Relaxed structures from a DFT study of interstitial N in C (Fd-3m)

They can include metastable forms, forms that only their symmetry keeps from distorting, and reference structures, such as a clean host or a free molecule. Many lattices were held, and may come from another functional. Learned potentials proposed many of the starting structures, and made any amorphous part.

A supercell with the defect (216 C and 1 N atoms, charge -1), relaxed in r2SCAN:
217
Lattice="0 0 10.6793 0 -10.6793 0 10.6793 0 0" pbc="T T T"
C 0.444 -10.236 0.443
C 4.002 -10.234 0.446
C 2.22 -8.452 0.441
C 5.802 -8.465 0.428
C 9.324 -8.457 0.424
C 0.433 -6.667 0.433
C 4.012 -6.677 0.439
C 7.593 -6.67 0.419
C 2.23 -4.895 0.447
C 5.789 -4.894 0.441
C 4.004 -3.118 0.447
C 2.227 -1.332 0.447
C 7.564 -10.288 0.482
C 9.347 -4.837 0.485
C 0.454 -3.105 0.454
C 7.561 -3.104 0.458
C 5.776 -1.345 0.453
C 9.349 -1.348 0.46
C 6.678 -9.355 1.337
C 3.113 -9.343 1.334
C 10.23 -9.34 1.324
C 1.328 -7.559 1.328
C 4.906 -7.569 1.324
C 8.456 -7.564 1.324
C 3.119 -5.786 1.334
C 6.682 -5.79 1.322
C 10.232 -5.772 1.339
C 1.339 -4.005 1.339
C 4.895 -4.008 1.335
C 3.115 -2.225 1.337
C 6.67 -2.225 1.345
C 10.239 -2.225 1.347
C 1.336 -0.442 1.336
C 4.892 -0.445 1.338
C 8.458 -3.979 1.36
C 8.452 -0.469 1.358
C 2.225 -10.232 2.225
C 5.783 -10.234 2.227
C 9.343 -10.234 2.225
C 0.441 -8.452 2.22
C 4.008 -8.454 2.221
C 7.566 -8.455 2.221
C 2.223 -6.675 2.223
C 5.791 -6.677 2.217
C 9.345 -6.674 2.222
C 0.448 -4.895 2.229
C 4.006 -4.897 2.224
C 7.567 -4.895 2.224
C 2.227 -3.115 2.226
C 5.783 -3.118 2.226
C 9.345 -3.107 2.24
C 0.448 -1.332 2.227
C 4.004 -1.335 2.226
C 7.565 -1.342 2.237
C 1.334 -9.343 3.113
C 4.896 -9.343 3.117
C 8.454 -9.343 3.115
C 3.115 -7.564 3.115
C 6.677 -7.564 3.114
C 10.232 -7.564 3.116
C 1.334 -5.786 3.119
C 4.896 -5.786 3.111
C 8.454 -5.786 3.115
C 3.115 -4.006 3.115
C 6.673 -4.007 3.11
C 10.236 -4.007 3.119
C 1.337 -2.225 3.115
C 4.893 -2.225 3.114
C 8.454 -2.223 3.115
C 3.115 -0.444 3.115
C 6.672 -0.443 3.118
C 10.236 -0.443 3.112
C 0.447 -10.234 4.002
C 4.005 -10.232 4.004
C 7.566 -10.234 4.004
C 2.222 -8.454 4.008
C 5.789 -8.452 4.01
C 9.343 -8.455 4.008
C 0.439 -6.677 4.012
C 4.006 -6.675 4.006
C 7.564 -6.674 4.008
C 2.224 -4.897 4.005
C 5.782 -4.895 4
C 9.342 -4.895 4.005
C 0.447 -3.118 4.004
C 4.003 -3.115 4.003
C 7.564 -3.107 3.99
C 2.226 -1.335 4.003
C 5.782 -1.332 4.002
C 9.345 -1.342 3.992
C 10.231 -9.355 4.892
C 3.117 -9.343 4.896
C 6.679 -9.34 4.905
C 1.324 -7.569 4.906
C 4.901 -7.559 4.902
C 8.453 -7.565 4.905
C 3.111 -5.786 4.896
C 6.676 -5.772 4.89
C 10.227 -5.79 4.908
C 1.335 -4.008 4.895
C 4.891 -4.005 4.891
C 8.45 -3.979 4.871
C 3.114 -2.225 4.893
C 6.669 -2.225 4.883
C 10.238 -2.225 4.885
C 8.457 -0.469 4.872
C 1.338 -0.445 4.892
C 4.893 -0.442 4.893
C 9.346 -10.289 5.747
C 7.563 -4.838 5.744
C 2.228 -10.234 5.783
C 5.786 -10.236 5.786
C 0.428 -8.464 5.801
C 4.01 -8.452 5.788
C 7.585 -8.458 5.806
C 2.217 -6.677 5.79
C 5.797 -6.667 5.796
C 9.316 -6.67 5.81
C 0.441 -4.894 5.788
C 4 -4.895 5.782
C 2.226 -3.118 5.783
C 5.776 -3.105 5.775
C 9.348 -3.104 5.771
C 0.454 -1.345 5.776
C 4.003 -1.332 5.782
C 7.561 -1.348 5.77
C 8.466 -9.451 6.625
C 8.434 -5.687 6.626
C 1.337 -9.355 6.678
C 4.905 -9.34 6.679
C 3.114 -7.564 6.677
C 10.176 -7.587 6.733
C 6.712 -7.533 6.712
C 1.321 -5.79 6.682
C 4.89 -5.772 6.677
C 3.11 -4.007 6.673
C 6.661 -3.976 6.662
C 10.241 -3.98 6.668
C 1.345 -2.225 6.67
C 4.883 -2.225 6.67
C 8.454 -2.226 6.664
C 6.664 -0.474 6.665
C 10.247 -0.474 6.662
C 3.118 -0.443 6.673
C 7.549 -10.302 7.549
C 9.367 -8.703 7.542
C 7.525 -6.452 7.527
C 0.483 -10.289 7.563
C 4.005 -10.234 7.566
C 2.221 -8.455 7.565
C 5.806 -8.458 7.585
C 0.42 -6.67 7.593
C 4.008 -6.674 7.564
C 2.224 -4.895 7.567
C 5.744 -4.837 7.562
C 9.356 -4.836 7.553
C 0.459 -3.104 7.561
C 3.99 -3.107 7.564
C 7.559 -3.101 7.559
C 9.35 -1.352 7.559
C 2.238 -1.342 7.564
C 5.77 -1.348 7.56
C 10.285 -9.452 8.443
C 6.625 -5.686 8.434
C 6.625 -9.451 8.466
C 3.115 -9.343 8.455
N 8.456 -8.22 8.453
C 1.324 -7.564 8.456
C 4.905 -7.565 8.453
C 8.453 -6.946 8.456
C 3.115 -5.786 8.455
C 10.283 -5.687 8.475
C 1.359 -3.979 8.459
C 4.87 -3.979 8.451
C 8.454 -3.97 8.455
C 3.115 -2.223 8.455
C 6.664 -2.226 8.454
C 10.245 -2.226 8.455
C 1.358 -0.469 8.453
C 4.872 -0.469 8.457
C 8.455 -0.483 8.454
C 5.748 -10.288 9.345
C 2.225 -10.234 9.343
C 0.424 -8.457 9.324
C 4.009 -8.455 9.343
C 2.222 -6.674 9.344
C 5.81 -6.67 9.316
C 4.005 -4.895 9.342
C 0.485 -4.838 9.346
C 2.24 -3.107 9.345
C 5.771 -3.104 9.347
C 9.35 -3.101 9.35
C 0.46 -1.348 9.349
C 3.992 -1.342 9.344
C 9.36 -10.302 9.36
C 7.543 -8.702 9.366
C 9.382 -6.452 9.384
C 7.553 -4.835 9.356
C 7.559 -1.352 9.35
C 4.893 -9.355 10.231
C 1.324 -9.34 10.23
C 3.116 -7.564 10.232
C 6.734 -7.585 10.175
C 10.196 -7.533 10.197
C 1.339 -5.772 10.233
C 4.908 -5.79 10.227
C 3.119 -4.007 10.236
C 6.667 -3.979 10.241
C 10.247 -3.976 10.248
C 1.346 -2.225 10.24
C 4.885 -2.225 10.239
C 8.455 -2.226 10.245
C 6.663 -0.474 10.247
C 10.245 -0.474 10.245
C 3.112 -0.443 10.237
C 8.443 -9.451 10.284
C 8.475 -5.686 10.284
